Relaxed structures: Fm-3m Pd(100) on Pm-3m TiRu(100)

5 cells of Pd(100) on 4 of TiRu(100), with [031] along [010]; the film is strained by −0.6% and −0.6% in the plane and +1.0% along its normal. The learned potential PET-MAD placed the film on the substrate, for up to three pairs of terminations. DFT then relaxed up to 6 Å on each side of the interface, with the rest of the substrate held and the rest of the film rigid, and the same atoms of each slab alone.

The interface (Pd30Ru16Ti16), relaxed in r2SCAN+rVV10:
62
Lattice="6.1272 0 0 0 6.1272 0 0 0 35.84" pbc="T T F"
Ru 1.532 1.531 6.774
Ru 4.596 1.531 6.774
Ru 1.532 4.595 6.774
Ru 4.596 4.595 6.774
Ti 3.062 3.061 8.004
Ti 6.126 3.061 8.004
Ti 3.062 6.125 8.004
Ti 6.126 6.125 8.004
Ru 1.532 1.531 9.653
Ru 4.595 1.531 9.653
Ru 1.532 4.595 9.653
Ru 4.595 4.595 9.653
Ti 3.062 3.063 11.114
Ti 6.125 3.063 11.114
Ti 3.062 6.126 11.114
Ti 6.125 6.126 11.114
Ru 1.531 1.531 12.672
Ru 4.595 1.531 12.693
Ru 1.531 4.595 12.676
Ru 4.595 4.595 12.673
Ti 0.01 0.015 14.187
Ti 3.053 3.048 14.187
Ti 6.112 3.074 14.188
Ti 3.078 6.117 14.187
Ru 1.532 1.532 15.699
Ru 1.532 4.596 15.725
Ru 4.595 4.596 15.698
Ru 4.595 1.532 15.794
Ti 0.227 0.175 17.303
Ti 2.837 2.889 17.304
Ti 5.952 3.291 17.304
Ti 3.238 5.902 17.303
Pd 4.598 1.534 18.858
Pd 2.082 0.329 19.317
Pd 0.987 2.742 19.318
Pd 3.393 4.051 19.316
Pd 5.806 5.146 19.319
Pd 0.267 0.937 21.271
Pd 2.804 2.134 21.271
Pd 5.198 3.331 21.272
Pd 1.536 4.599 21.292
Pd 4 5.867 21.271
Pd 2.14 0.312 23.246
Pd 0.931 2.759 23.246
Pd 3.376 3.995 23.246
Pd 5.823 5.204 23.246
Pd 4.599 1.536 23.277
Pd 0.31 0.923 25.213
Pd 2.761 2.148 25.213
Pd 5.212 3.374 25.213
Pd 1.536 4.599 25.213
Pd 3.987 5.825 25.213
Pd 2.148 0.309 27.164
Pd 4.599 1.534 27.164
Pd 0.922 2.76 27.164
Pd 3.373 3.985 27.164
Pd 5.824 5.211 27.164
Pd 0.308 0.921 29.101
Pd 2.759 2.147 29.101
Pd 5.21 3.372 29.101
Pd 1.534 4.598 29.101
Pd 3.985 5.823 29.101

The strained slab of Fm-3m Pd(100) alone (Pd30), relaxed in r2SCAN+rVV10:
30
Lattice="6.1272 0 0 0 6.1272 0 0 0 23.04" pbc="T T F"
Pd 2.152 0.313 6.658
Pd 4.603 1.538 6.657
Pd 0.928 2.764 6.659
Pd 3.38 3.99 6.659
Pd 5.829 5.215 6.659
Pd 0.314 0.926 8.596
Pd 2.765 2.15 8.596
Pd 5.215 3.376 8.597
Pd 1.539 4.601 8.597
Pd 3.99 5.827 8.596
Pd 2.151 0.312 10.547
Pd 4.602 1.537 10.547
Pd 0.925 2.763 10.547
Pd 3.377 3.988 10.547
Pd 5.827 5.214 10.547
Pd 0.314 0.924 12.495
Pd 2.765 2.15 12.495
Pd 5.216 3.375 12.495
Pd 1.539 4.601 12.495
Pd 3.99 5.826 12.495
Pd 2.151 0.31 14.445
Pd 4.602 1.536 14.445
Pd 0.926 2.761 14.445
Pd 3.377 3.987 14.445
Pd 5.828 5.212 14.445
Pd 0.312 0.923 16.383
Pd 2.763 2.148 16.383
Pd 5.213 3.374 16.383
Pd 1.537 4.599 16.383
Pd 3.988 5.825 16.383
